Relaxed structures: amorphous SiO2/HfO2 with an oxide layer of 75% Be and 25% Na

Each slab has the added oxide between SiO2 below and HfO2 above. Learned potentials melted, quenched and relaxed it. DFT then relaxed only its middle, for up to 12 steps.

A slab (Be6Hf24Na2O103Si24), relaxed in r2SCAN:
159
Lattice="10.5 0 0 0 10.5 0 0 0 28" pbc="T T F"
O 4.412 6.795 5.473
O 7.144 5.593 5.574
O 6.762 8.245 5.612
O 9.366 8.758 5.621
O 7.743 0.365 5.806
O 1.712 7.989 5.803
O 1.966 5.513 6.008
Si 6.051 6.814 5.987
O 9.973 4.476 6.055
Si 2.872 6.86 6.193
Si 7.913 9.271 6.201
O 7.751 3.126 6.351
Si 8.308 4.665 6.377
Si 0.274 8.526 6.44
O 5.55 1.588 6.482
Si 7.18 1.645 6.681
Si 0.908 4.649 6.914
O 0.64 10.018 6.932
O 3.124 0.401 7.033
O 1.903 3.441 7.437
Si 4.538 0.977 7.6
O 5.881 6.712 7.599
O 10.245 7.582 7.64
O 8.402 5.485 7.774
O 3.268 7.054 7.771
O 7.734 9.245 7.85
Si 1.796 0.036 7.903
O 4.245 4.676 7.975
O 7.498 1.3 8.259
O 0.429 5.288 8.347
Si 3.195 3.532 8.449
Si 4.544 6.226 8.357
Si 9.655 6.299 8.425
O 5.365 10.351 8.45
O 4.045 2.17 8.558
O 1.057 1.199 8.797
Si 6.973 10.341 8.808
O 2.264 9.379 8.948
O 2.652 3.946 9.949
O 4.655 6.476 9.934
O 9.531 6.658 9.986
Si 0.341 1.164 10.258
O 9.319 1.525 10.316
Na 1.557 6.096 10.305
O 7.363 10.185 10.322
Si 2.031 9.485 10.556
O 0.586 10.127 10.79
O 7.13 6.662 10.904
Be 8.447 0.477 10.991
Si 5.596 7.069 11.122
O 5.406 8.684 11.137
O 1.311 2 11.207
O 3.305 10.284 11.186
Si 2.085 3.373 11.406
Si 8.674 6.644 11.393
O 1.946 8.094 11.457
O 0.892 4.443 11.812
Si 4.56 9.714 12.035
O 8.999 5.265 12.181
O 9.061 7.924 12.283
O 8.768 0.281 12.514
O 3.159 3.258 12.533
O 5.086 6.457 12.515
O 5.293 0.397 12.828
Si 10.174 4.418 12.922
Si 2.239 8.252 13.082
O 3.869 8.659 13.139
O 9.678 2.885 13.314
Si 8.746 1.556 13.557
O 7.211 2.098 13.57
Be 4.051 6.907 13.594
O 2.44 6.765 13.692
Be 6.182 6.625 13.846
O 1.494 9.428 13.847
Be 3.242 2.582 13.907
Hf 8.602 8.987 13.891
Si 5.814 1.412 14.029
O 6.782 8.164 13.965
O 6.693 5.205 14.145
O 0.265 5.237 14.203
O 4.818 2.649 14.344
O 2.433 1.38 14.485
Be 1.913 5.574 14.775
O 8.927 0.572 14.872
O 4.856 6.821 14.91
O 3.082 4.449 15.043
O 9.554 7.762 15.097
Si 2.202 10.417 15.074
O 6.076 0.471 15.327
Hf 5.314 4.545 15.265
Be 10.342 6.303 15.362
Hf 5.346 8.812 15.544
O 3.63 9.739 15.5
O 1.351 6.093 16.217
O 7.452 9.224 16.26
O 1.214 10.102 16.31
O 6.461 3.267 16.415
O 9.416 5.838 16.583
Hf 7.839 0.753 16.724
O 1.005 2.823 16.722
O 6.859 6.043 16.678
O 8.837 2.519 16.834
Hf 2.636 3.83 16.963
Hf 8.271 7.575 16.97
Hf 8.186 4.358 17.195
O 4.934 8.116 17.338
O 4.541 4.847 17.374
O 3.777 2.308 17.551
O 9.434 0.344 17.927
Hf 0.533 6.16 18.111
O 9.838 7.936 18.068
Hf 0.619 9.605 18.126
Hf 10.432 2.296 18.201
Hf 5.517 2.843 18.187
Hf 5.572 6.449 18.202
O 6.615 1.154 18.321
Na 4.178 10.026 18.427
O 9.708 4.302 18.505
O 1.892 4.671 18.632
O 1.738 7.899 18.649
O 1.455 0.891 18.728
O 6.832 4.452 18.727
O 7.164 7.64 18.679
O 0.436 2.684 20.296
O 5.682 2.686 20.32
O 0.434 6.183 20.296
O 5.681 6.185 20.318
O 0.434 9.684 20.296
O 5.681 9.684 20.319
O 2.964 2.678 20.505
O 8.209 2.687 20.503
O 2.963 6.18 20.502
O 8.208 6.184 20.504
O 2.964 9.68 20.505
O 8.206 9.685 20.506
Hf 1.849 0.929 20.784
Hf 7.094 0.936 20.801
Hf 1.849 4.429 20.781
Hf 7.094 4.435 20.802
Hf 1.848 7.93 20.781
Hf 7.094 7.934 20.801
Hf 4.429 2.679 21.903
Hf 9.686 2.684 21.883
Hf 4.428 6.179 21.9
Hf 9.686 6.183 21.883
Hf 4.429 9.679 21.902
Hf 9.685 9.683 21.883
O 0.477 0.934 22.251
O 3.281 0.929 22.323
O 5.724 0.933 22.275
O 8.538 0.937 22.318
O 0.479 4.431 22.251
O 3.281 4.429 22.318
O 5.724 4.433 22.277
O 8.54 4.436 22.319
O 0.478 7.934 22.25
O 3.281 7.928 22.319
O 5.724 7.93 22.276
O 8.539 7.934 22.317

A slab (Be6Hf24Na2O103Si24), relaxed in r2SCAN:
159
Lattice="10.5 0 0 0 10.5 0 0 0 28" pbc="T T F"
O 4.008 6.889 5.425
O 0.987 2.714 5.562
O 1.86 5.415 5.551
O 1.375 8.033 5.608
O 0.278 0.039 5.755
O 5.607 4.732 5.795
O 6.736 7.254 5.809
Si 2.464 6.873 6.021
O 9.162 8.438 5.962
O 5.872 1.86 6.146
Si 5.41 6.345 6.119
Si 0.933 4.253 6.184
O 9.908 4.815 6.29
Si 0.179 8.973 6.261
Si 1.073 1.298 6.414
O 6.916 9.828 6.408
O 2.594 0.757 6.635
Si 6.163 3.413 6.612
O 7.766 3.491 6.631
Si 7.649 8.38 6.6
Si 6.219 0.589 7.143
Si 8.824 4.387 7.43
O 2.664 7.051 7.641
O 1.383 4.031 7.713
O 5.21 6.527 7.717
O 4.829 0.07 7.839
O 0.527 1.597 7.944
O 0.377 8.959 7.86
Si 3.307 0.58 8.09
O 5.564 3.476 8.113
O 8.032 5.595 8.11
O 7.77 8.082 8.21
O 7.292 1.156 8.255
Si 3.836 6.4 8.568
O 3.392 2.081 8.713
Si 0.557 3.048 8.692
O 9.531 3.603 8.67
O 3.46 4.846 8.691
Si 4.21 3.451 8.976
O 2.446 10.055 9.053
Si 8.006 6.793 9.218
Si 0.908 9.561 9.293
Si 7.128 1.445 9.832
O 10.429 0.194 10.016
O 6.665 6.268 10.094
O 4.043 6.961 10.05
O 0.916 2.727 10.231
O 9.213 6.808 10.218
O 5.965 8.651 10.408
O 5.946 0.66 10.536
O 4.636 3.397 10.525
O 7.992 2.432 10.588
O 1.404 8.681 10.605
Si 5.502 7.156 10.783
Si 0.516 1.356 11.051
Na 7.953 4.548 11.12
Si 5.569 9.831 11.431
O 1.88 0.69 11.6
O 3.956 9.675 11.616
Na 0.332 6.985 11.69
Si 2.344 9.625 11.672
Si 4.737 3.441 12.127
O 10.092 1.8 12.3
O 5.315 6.912 12.363
O 6.116 4.226 12.572
O 6.507 9.627 12.712
O 4.817 1.992 12.819
O 3.628 4.412 12.834
O 1.803 9.002 13.035
O 7.867 1.674 13.848
Si 9.485 1.686 13.808
O 0.84 5.178 13.876
Hf 5.27 5.573 13.853
Be 2.621 4.636 14.075
Hf 5.991 1.899 14.403
O 10.243 0.441 14.536
Be 0.667 3.782 14.628
Hf 6.612 9.014 14.646
O 5.315 0.061 14.732
O 9.782 3.062 14.716
O 3.491 5.968 14.757
O 2.09 3.316 14.86
O 6.72 6.749 14.851
Hf 1.492 9.646 14.876
O 9.31 6.667 14.989
O 1.329 7.438 15.01
O 5.364 3.809 15.126
Si 0.351 6.182 15.091
O 2.719 0.663 15.239
Be 2.87 7.306 15.211
O 8.155 9.727 15.431
O 3.261 8.747 15.61
Be 2.09 2.022 15.766
Si 7.98 6.267 15.887
Be 8.74 3.351 16.012
O 8.009 4.684 16.115
O 0.58 5.269 16.417
O 5.642 1.642 16.547
O 5.691 8.879 16.523
O 0.693 1.58 16.639
O 0.356 9.21 16.552
Hf 4.208 10.359 16.578
Hf 9.458 0.246 16.709
O 8.37 2.093 16.887
Hf 4.576 3.545 16.978
O 3.103 2.265 17.144
O 7.807 7.208 17.194
O 3.477 5.072 17.577
O 2.594 7.247 17.928
Be 3.941 6.525 18.025
O 2.65 10.258 17.984
O 7.915 10.269 18.035
Hf 6.807 1.515 18.232
Hf 1.432 5.402 18.206
Hf 6.685 8.532 18.187
Hf 1.299 8.732 18.269
Hf 1.596 1.599 18.376
O 5.672 3.281 18.577
O 5.223 7.117 18.602
O 5.399 10.489 18.559
O 0.105 0.07 18.659
O 0.862 3.504 18.68
O 0.208 6.98 18.653
O 8.862 1.728 20.243
O 8.865 5.23 20.24
O 8.861 8.738 20.24
O 3.611 1.724 20.254
O 3.611 5.224 20.254
O 3.608 8.731 20.255
O 0.893 1.729 20.445
O 6.139 1.726 20.448
O 0.894 5.226 20.442
O 6.139 5.229 20.44
O 0.891 8.73 20.447
O 6.137 8.729 20.441
Hf 5.026 3.477 20.734
Hf 10.279 3.477 20.725
Hf 5.025 6.978 20.735
Hf 10.281 6.978 20.723
Hf 5.023 10.477 20.737
Hf 10.277 10.48 20.727
Hf 2.363 1.725 21.84
Hf 7.617 1.726 21.83
Hf 2.362 5.223 21.838
Hf 7.616 5.229 21.825
Hf 2.361 8.727 21.841
Hf 7.614 8.729 21.826
O 3.659 3.473 22.21
O 8.91 3.479 22.196
O 3.66 6.976 22.21
O 8.912 6.981 22.193
O 3.659 10.476 22.215
O 8.911 10.48 22.203
O 1.215 3.478 22.261
O 6.47 3.481 22.256
O 1.218 6.975 22.256
O 6.471 6.979 22.254
O 1.215 10.479 22.261
O 6.469 10.475 22.259

A slab (Be6Hf24Na2O103Si24), relaxed in r2SCAN:
159
Lattice="10.5 0 0 0 10.5 0 0 0 28" pbc="T T F"
O 7.545 0.778 5.392
O 10.329 0.141 5.508
O 1.851 8.677 5.62
O 4.796 1.503 5.736
O 2.401 5.958 5.838
O 2.276 0.732 5.886
O 6.737 3.185 5.904
Si 8.825 0.057 6.12
Si 6.364 1.635 6.149
O 4.416 7.71 6.121
O 8.548 8.969 6.115
Si 1.202 10.078 6.213
O 6.147 5.694 6.315
Si 2.773 7.508 6.273
O 2.776 3.269 6.396
Si 3.366 1.736 6.503
Si 2.027 4.667 6.805
O 0.393 4.509 6.852
Si 6.69 4.343 7.016
O 9.346 6.672 7.056
Si 5.548 6.995 7.077
Si 8.456 7.984 7.381
O 8.212 4.478 7.559
O 6.854 7.806 7.589
O 8.913 0.657 7.652
O 6.475 1.238 7.731
Si 9.656 5.201 7.667
O 0.888 9.844 7.803
O 2.497 7.604 7.872
O 3.584 1.217 8.018
O 5.593 3.934 8.158
O 2.55 5.073 8.293
O 4.798 6.534 8.437
Si 7.773 1.135 8.714
O 9.142 8.653 8.685
Si 3.217 6.475 8.783
Si 0.05 9.358 9.106
O 10.115 5.268 9.215
Si 3.71 1.09 9.595
O 7.509 2.655 9.679
Si 5.79 3.336 9.701
O 7.416 0.098 9.843
O 0.935 8.334 9.94
O 4.966 2.028 9.993
O 10.125 0.121 10.076
O 4.109 10.087 10.05
O 3.13 6.536 10.341
O 2.418 1.592 10.422
Na 6.295 6.731 10.628
O 7.92 4.929 10.676
Si 9.557 5.211 10.71
O 5.471 4.31 10.965
O 7.718 8.357 11.132
Si 8.175 3.362 11.242
O 9.794 3.644 11.268
Si 7.357 9.892 11.305
Be 0.664 7.739 11.353
O 9.889 6.55 11.482
Si 4.389 9.815 11.648
Si 10.127 10.364 11.694
Si 3.219 6.984 11.89
O 4.265 8.24 11.936
Si 2.216 1.393 12.048
Be 8.925 7.833 12.042
O 5.926 10.209 11.961
O 10.228 8.821 12.078
O 8.557 0.121 12.24
O 0.724 0.825 12.317
O 7.43 2.646 12.396
O 1.771 7.297 12.412
O 3.334 0.236 12.454
Si 5.274 4.788 12.623
O 3.997 5.774 12.601
O 2.441 2.699 12.912
O 6.61 5.687 12.862
O 8.404 7.699 13.507
O 4.904 3.739 13.781
Be 7.46 2.125 13.995
Si 7.726 6.295 13.958
O 8.954 5.242 14.154
Na 0.217 7.389 14.166
O 9.164 1.803 14.446
O 6.85 0.731 14.609
O 0.028 9.725 14.649
Hf 8.686 10.378 14.635
Hf 3.218 2.663 14.798
O 7.192 3.287 15.002
O 2.274 0.947 15.181
Be 5.707 3.466 15.245
O 6.858 6.659 15.249
Be 1.25 10.244 15.333
Hf 9.211 3.657 15.405
O 4.891 2.017 15.599
O 0.468 4.159 16.185
O 5.182 4.534 16.41
O 7.999 9.95 16.512
Hf 6.185 0.734 16.672
O 2.838 3.107 16.712
O 1.504 9.671 16.744
O 4.565 9.984 16.754
O 8.225 4.807 16.879
Hf 6.55 5.853 16.989
Hf 2.792 0.84 17.261
O 9.215 2.202 17.311
O 6.553 2.373 17.774
Be 10.152 1.158 17.987
O 1.098 1.716 18.038
Hf 1.176 3.757 18.023
O 6.415 7.62 17.968
O 9.921 7.813 18.014
O 3.046 7.544 18.055
Hf 4.578 3.532 18.189
O 4.211 1.655 18.321
Hf 1.327 8.503 18.322
Hf 4.658 8.735 18.332
Hf 8.289 8.935 18.267
Hf 8.141 3.484 18.4
O 6.439 10.087 18.711
O 9.777 10.345 18.749
O 2.901 4.599 18.781
O 6.37 4.76 18.8
O 9.957 4.498 18.851
O 2.87 9.972 18.856
O 1.167 3.573 20.446
O 4.668 3.572 20.443
O 8.171 3.575 20.441
O 1.16 8.824 20.438
O 4.669 8.823 20.438
O 8.179 8.825 20.438
O 4.668 0.848 20.634
O 1.167 0.851 20.633
O 8.17 0.851 20.63
O 1.166 6.099 20.634
O 4.667 6.098 20.635
O 8.168 6.1 20.63
Hf 2.915 4.983 20.928
Hf 6.418 4.984 20.925
Hf 9.916 4.982 20.926
Hf 2.915 10.237 20.922
Hf 6.421 10.236 20.92
Hf 9.918 10.232 20.924
Hf 1.167 2.317 22.028
Hf 4.669 2.32 22.025
Hf 8.17 2.318 22.023
Hf 1.165 7.571 22.023
Hf 4.668 7.57 22.022
Hf 8.17 7.57 22.021
O 2.917 1.171 22.449
O 6.419 1.171 22.448
O 2.918 3.613 22.401
O 6.42 3.612 22.396
O 9.914 3.61 22.4
O 6.418 6.422 22.449
O 2.914 8.863 22.39
O 6.42 8.863 22.39
O 9.918 8.862 22.401
O 9.918 1.167 22.451
O 2.916 6.424 22.45
O 9.915 6.418 22.45

A slab (Be6Hf24Na2O103Si24), relaxed in r2SCAN:
159
Lattice="10.5 0 0 0 10.5 0 0 0 28" pbc="T T F"
O 6.318 6.711 5.441
O 3.939 5.173 5.463
O 8.316 8.392 5.619
O 1.421 1.264 5.694
O 9.181 1.003 5.761
O 1.202 4.577 5.759
O 3.978 0.631 5.895
O 5.67 9.144 5.927
O 0.269 9.429 5.895
O 8.992 4.563 5.957
O 10.44 6.802 5.967
O 6.534 1.057 6.119
Si 5.37 5.598 6.132
Si 6.825 8.054 6.202
Si 0.126 0.5 6.278
O 6.305 4.277 6.289
Si 9.786 8.22 6.325
Si 2.709 4.539 6.351
Si 10.389 5.257 6.44
Si 5.329 0.082 6.57
Si 2.78 1.459 6.564
O 3.137 3.019 6.648
Si 7.97 1.132 6.842
Si 7.769 4.099 6.947
O 8.038 2.604 7.477
O 4.993 6.322 7.533
O 2.613 5.385 7.735
O 7.034 8.044 7.831
O 0.086 0.824 7.89
O 9.595 8.329 7.941
O 8.042 10.459 7.954
O 2.591 0.856 8.065
O 10.423 5.112 8.074
O 5.168 0.045 8.193
O 7.86 4.992 8.297
Si 8.206 8.943 8.519
Si 3.793 6.082 8.576
Si 1.27 0.757 8.991
O 3.096 7.518 9.021
Si 9.235 4.966 9.166
O 1.319 9.647 9.469
Si 4.948 0.123 9.811
O 4.48 5.391 9.846
O 9.345 6.285 10.017
Si 2.536 8.685 10.015
O 8.379 8.781 10.111
O 1.222 1.782 10.193
O 9.005 3.765 10.283
O 3.71 9.753 10.303
O 4.679 1.616 10.443
Be 9.438 7.621 10.545
O 6.211 9.915 10.545
Na 9.557 1.594 11.174
O 6.801 4.993 11.268
Si 5.183 5.282 11.317
O 2.191 8.027 11.449
Si 7.429 9.339 11.416
Be 1.747 1.34 11.563
Si 8.174 4.201 11.679
Si 4.436 2.339 11.899
O 4.494 3.93 11.876
O 10.022 7.928 11.883
Be 0.935 7.442 12.137
O 8.267 10.479 12.102
O 4.841 6.578 12.216
O 0.945 0.314 12.253
O 7.813 2.772 12.405
O 7.363 8.001 12.355
O 2.886 2.033 12.451
O 9.194 4.92 12.654
O 5.497 1.786 12.943
Be 8.863 7.603 12.851
O 1.432 6.45 13.186
Be 6.006 7.326 13.273
Hf 3.32 7.699 13.469
Be 8.582 0.157 13.594
O 0.985 3.479 13.639
Si 6.862 2.274 13.668
O 5.098 8.555 13.762
Si 0.931 10.366 13.8
Si 2.213 2.524 14.018
Hf 0.105 5.265 14.042
O 9.309 6.949 14.112
O 1.99 9.177 14.206
O 9.89 10.203 14.201
O 6.449 6.141 14.258
O 7.467 0.943 14.369
O 1.637 1.123 14.646
O 6.655 3.515 14.686
O 3.331 3.182 14.913
O 4.27 0.42 15.002
O 3.417 6.718 15.083
Si 6.272 4.975 15.325
O 7.377 8.586 15.35
Hf 5.833 9.871 15.532
Hf 8.468 7.067 15.852
O 10.22 5.415 16.023
Na 8.884 10.275 16.152
O 4.966 4.776 16.315
Hf 2.904 10.261 16.274
O 7.278 5.486 16.575
O 4.486 8.912 16.647
O 9.662 8.311 16.673
Hf 3.316 3.33 16.944
O 1.323 3.151 17.04
Hf 3.597 6.99 17.039
O 0.969 10.461 17.004
O 6.62 0.362 17.145
O 9.127 1.717 17.097
O 3.236 1.364 17.365
O 2.176 8.289 17.435
O 2.454 5.337 17.521
Hf 0.495 5.002 17.917
Hf 0.356 1.636 17.982
Hf 0.353 8.714 18.121
Hf 6.002 4.846 18.231
O 7.199 3.301 18.333
Hf 7.644 1.461 18.369
O 4.893 6.607 18.531
O 4.522 3.552 18.598
O 10.217 6.756 18.631
O 10.036 3.434 18.747
O 9.702 10.371 18.75
O 0.757 1.568 20.281
O 6.007 1.569 20.283
O 0.757 5.077 20.279
O 6.008 5.074 20.283
O 0.759 8.575 20.28
O 6.008 8.575 20.282
O 3.48 1.578 20.476
O 8.729 1.579 20.476
O 3.48 5.077 20.477
O 8.729 5.078 20.475
O 3.48 8.577 20.476
O 8.731 8.576 20.476
Hf 4.594 3.328 20.769
Hf 9.843 3.329 20.765
Hf 4.595 6.829 20.766
Hf 9.846 6.828 20.764
Hf 4.596 10.327 20.766
Hf 9.846 10.328 20.764
Hf 2.01 1.575 21.865
Hf 7.26 1.575 21.867
Hf 2.009 5.077 21.865
Hf 7.26 5.077 21.867
Hf 2.009 8.576 21.865
Hf 7.261 8.576 21.866
O 0.717 3.329 22.235
O 5.967 3.327 22.24
O 0.716 6.829 22.237
O 5.967 6.831 22.239
O 0.716 10.327 22.237
O 5.967 10.328 22.238
O 3.157 3.327 22.293
O 8.408 3.328 22.292
O 3.157 6.827 22.29
O 8.409 6.825 22.291
O 3.157 10.327 22.289
O 8.408 10.326 22.289

A slab (Be6Hf24Na2O103Si24), relaxed in r2SCAN:
159
Lattice="10.5 0 0 0 10.5 0 0 0 28" pbc="T T F"
O 1.486 5.811 5.404
O 1.448 0.438 5.697
O 2.027 2.975 5.66
O 0.643 8.482 5.76
O 9.312 0.175 6.078
O 3.98 1.221 6.075
Si 1.259 4.335 6.117
O 6.756 0.891 6.24
O 10.128 4.132 6.156
Si 1.515 7.2 6.313
O 5.111 9.277 6.321
Si 0.287 9.986 6.319
Si 2.407 1.551 6.393
O 3.102 7.544 6.527
Si 5.26 0.381 6.646
Si 8.188 0.898 7.053
Si 4.492 8.036 7.204
O 7.865 5.227 7.333
O 8.543 2.497 7.379
Si 9.067 4.085 7.412
O 5.612 6.841 7.4
O 1.867 4.511 7.62
O 0.76 6.857 7.719
O 0.387 9.993 7.943
O 2.063 1.444 8.024
O 5.217 0.581 8.246
Si 6.961 6.324 8.199
O 8.077 10.421 8.398
Si 0.943 5.465 8.54
O 7.754 7.709 8.632
O 10.018 4.666 8.663
O 4.125 8.691 8.661
Si 0.948 0.635 8.944
Si 7.772 9.108 9.418
Si 4.861 9.972 9.354
O 10.343 1.74 9.453
O 6.586 5.434 9.531
O 1.67 5.84 9.899
O 6.286 9.45 9.92
O 1.622 10.404 10.162
O 8.361 3.561 10.267
O 4.173 0.258 10.556
Na 6.64 1.576 10.685
Si 9.623 2.577 10.661
Si 7.409 4.826 10.814
O 8.61 8.716 10.774
O 1.661 8.103 11.35
O 8.194 6.091 11.423
Si 1.739 6.5 11.368
O 0.243 3.339 11.514
O 8.886 1.444 11.58
Si 1.527 9.675 11.578
O 6.507 4.05 11.907
O 4.675 2.268 11.971
Si 8.306 7.613 12.044
O 3.129 6.052 12.05
Si 4.314 0.655 12.221
O 0.489 5.86 12.172
O 0.158 10.085 12.264
O 5.772 10.418 12.355
O 2.766 10.292 12.485
O 6.825 8.051 12.646
Si 9.444 0.488 12.794
Si 0.464 4.364 12.774
Si 5.487 3.315 12.969
O 9.357 7.664 13.223
O 1.955 4.083 13.344
Si 6.726 9.541 13.308
O 8.195 10.161 13.275
Si 3.134 5.212 13.468
O 4.548 4.468 13.577
O 9.815 4.017 13.875
O 4.087 0.86 13.974
O 9.991 1.315 14.038
Be 2.746 0.151 14.071
O 6.161 2.485 14.184
Be 9.411 6.902 14.545
Be 10.237 2.716 14.611
O 2.89 6.271 14.633
Na 4.432 7.922 14.788
O 6.182 9.647 14.799
Be 5.269 1.367 14.854
O 1.706 10.199 14.988
O 8.156 6.075 15.104
Be 0.596 0.832 15.241
Be 9.306 4.968 15.249
O 0.089 6.072 15.24
O 0.955 2.452 15.453
O 5.465 1.247 16.381
O 8.801 3.918 16.4
Hf 1.822 6.296 16.412
O 10.486 0.294 16.549
O 5.752 7.828 16.591
O 3.055 8.102 16.611
O 7.988 0.973 16.719
O 3.183 4.479 16.655
O 6.088 4.596 16.685
O 8.271 8.245 16.694
Hf 7.101 6.385 16.841
Hf 6.863 9.743 16.769
Hf 6.926 2.744 16.918
O 2.719 1.074 17.023
Hf 1.676 9.672 17.119
Hf 1.848 3.001 17.151
O 0.642 7.798 17.195
O 0.815 4.864 17.511
Hf 9.497 0.898 18.181
Hf 4.304 1.047 18.226
Hf 9.594 4.273 18.244
Hf 4.509 4.61 18.223
Hf 4.358 7.937 18.208
O 5.475 9.818 18.203
O 0.235 2.544 18.331
Hf 9.536 8.2 18.271
O 5.55 2.748 18.398
O 8.558 6.193 18.431
O 5.653 6.288 18.531
O 8.173 2.753 18.648
O 3.054 6.284 18.594
O 3.025 9.681 18.72
O 0.262 9.8 18.704
O 8.168 9.773 18.688
O 3.092 2.853 18.773
O 9.401 1.006 20.346
O 9.403 4.503 20.349
O 4.154 0.997 20.358
O 4.158 4.499 20.355
O 4.158 7.991 20.361
O 9.405 8 20.35
O 1.627 0.992 20.542
O 6.873 1.006 20.549
O 1.627 4.491 20.544
O 1.631 7.99 20.549
O 6.876 4.508 20.554
O 6.876 8.003 20.553
Hf 2.744 2.743 20.835
Hf 7.989 2.756 20.834
Hf 2.746 6.239 20.839
Hf 7.991 6.255 20.838
Hf 2.744 9.742 20.84
Hf 7.989 9.755 20.833
Hf 0.154 0.994 21.93
Hf 5.405 1.001 21.943
Hf 0.155 4.492 21.933
Hf 5.405 4.502 21.945
Hf 0.156 7.992 21.934
Hf 5.407 7.999 21.948
O 4.111 2.751 22.312
O 9.361 2.751 22.306
O 4.108 6.243 22.32
O 9.359 6.25 22.312
O 4.108 9.748 22.319
O 9.358 9.755 22.304
O 1.303 2.74 22.356
O 6.554 2.753 22.365
O 1.3 6.239 22.357
O 6.553 6.255 22.371
O 1.299 9.742 22.357
O 6.551 9.753 22.362

A slab (Be6Hf24Na2O103Si24), relaxed in r2SCAN:
159
Lattice="10.5 0 0 0 10.5 0 0 0 28" pbc="T T F"
O 1.109 0.936 5.337
O 3.78 10.468 5.258
O 9.047 0.356 5.548
O 6.567 9.819 5.517
O 8.426 7.992 5.676
Si 2.573 0.771 6.018
Si 8.095 9.594 6.049
Si 10.237 1.318 6.172
O 10.096 2.97 6.182
O 6.473 6.124 6.174
Si 5.128 10.182 6.183
O 3.135 2.263 6.356
O 8.878 5.301 6.421
Si 7.968 6.648 6.531
O 5.051 3.951 6.702
O 5.435 1.147 6.864
Si 9.962 4.317 7.145
O 4.681 8.892 7.068
Si 4.541 2.48 7.153
Si 5.628 5.337 7.325
O 0.673 5.413 7.424
O 2.347 10.496 7.454
O 10.433 0.871 7.727
O 8.275 9.634 7.662
O 2.32 7.533 7.843
O 4.578 6.407 7.933
O 7.896 7.128 8.1
Si 3.906 7.888 8.081
Si 0.96 6.769 8.318
O 10.276 7.886 8.306
O 6.603 4.826 8.523
Si 1.273 0.52 8.558
O 9.624 3.639 8.591
Si 8.754 8.41 8.614
O 4.354 2.448 8.759
O 1.81 1.867 9.259
O 3.922 8.164 9.698
O 0.955 9.915 9.707
O 1.216 6.306 9.806
Si 3.198 2.446 9.862
O 8.484 9.039 10.031
O 2.916 4.002 10.213
Si 9.63 3.97 10.184
Si 6.899 5.171 10.15
O 8.518 5.129 10.379
O 6.426 6.692 10.508
Si 1.9 5.149 10.697
O 9.099 2.575 10.787
O 3.729 1.482 11.025
O 0.504 4.327 11.02
Si 3.448 7.678 11.196
O 6.27 4.197 11.348
Si 1.008 9.599 11.3
O 2.922 6.136 11.531
Si 8.583 9.426 11.576
O 2.22 8.62 11.655
O 10.12 8.975 11.947
O 1.19 0.505 12.021
O 8.449 0.468 12.032
Si 6.313 7.427 11.965
O 4.76 7.94 12.126
O 7.315 8.691 12.207
Si 8.867 1.999 12.254
Si 3.924 1.49 12.646
O 5.291 2.297 12.896
Si 6.277 3.57 12.897
O 10.245 2.224 13.142
O 7.834 2.944 13.105
O 6.713 6.415 13.102
O 2.584 2.33 13.156
O 3.976 0.034 13.305
Si 1.234 1.457 13.321
O 5.86 4.371 14.255
O 3.02 7.368 14.558
Na 10.199 9.181 14.612
O 1.15 0.697 14.698
Hf 3.943 9.074 14.727
O 0.515 4.178 14.96
O 0.313 7.028 14.959
Hf 6.367 6.454 15.06
O 8.765 0.951 15.197
Hf 9.499 2.895 15.162
Hf 1.859 5.77 15.152
O 5.655 8.301 15.244
O 3.375 4.249 15.374
Be 4.947 4.053 15.58
O 8.152 6.555 15.709
Be 9.674 6.524 15.766
O 8.055 3.891 15.981
Be 1.649 0.141 16.055
O 3.162 10.165 16.201
O 5.397 5.494 16.607
O 4.952 2.896 16.784
O 0.39 10.009 16.79
O 9.979 2.327 17.025
Hf 8.865 0.466 17.085
O 2.191 5.637 17.107
O 10.02 5.906 17.166
Hf 3.111 3.713 17.332
O 2.218 1.828 17.599
Hf 8.301 4.892 17.626
O 8.405 9.109 17.579
Be 3.207 0.492 17.946
O 7.252 1.199 18.003
Be 8.441 7.773 18.247
O 7.337 6.684 18.301
Hf 5.805 2.366 18.538
Na 6.12 9.545 18.516
Hf 5.506 5.878 18.619
Hf 0.503 9.217 18.644
O 2.429 9.802 18.592
Hf 0.522 2.416 18.691
Hf 0.804 5.816 18.674
O 6.836 4.153 18.752
Be 3.037 8.37 18.801
O 4.453 0.857 18.905
O 1.713 4.007 18.886
O 1.747 7.55 18.88
O 4.319 4.181 19.014
O 4.388 7.586 19.025
O 10.009 0.579 19.079
O 9.672 4.125 19.058
O 9.722 7.57 19.136
O 0.427 2.339 20.772
O 5.68 2.339 20.777
O 0.431 5.835 20.77
O 5.68 5.84 20.778
O 0.429 9.336 20.771
O 5.683 9.336 20.776
O 3.155 2.342 20.974
O 8.401 2.34 20.965
O 3.153 5.842 20.972
O 8.403 5.843 20.965
O 3.152 9.343 20.974
O 8.405 9.34 20.966
Hf 4.269 0.592 21.265
Hf 9.518 0.592 21.253
Hf 4.269 4.093 21.262
Hf 9.517 4.091 21.251
Hf 4.267 7.594 21.264
Hf 9.519 7.591 21.252
Hf 1.681 2.34 22.358
Hf 6.934 2.338 22.359
Hf 1.681 5.839 22.358
Hf 6.936 5.841 22.359
Hf 1.679 9.34 22.359
Hf 6.937 9.337 22.359
O 0.388 0.59 22.727
O 5.643 0.59 22.734
O 0.388 4.091 22.726
O 5.641 4.093 22.734
O 0.387 7.591 22.727
O 5.641 7.595 22.734
O 2.828 0.592 22.789
O 8.084 0.59 22.781
O 2.829 4.091 22.786
O 8.082 4.091 22.778
O 2.827 7.591 22.787
O 8.084 7.589 22.782
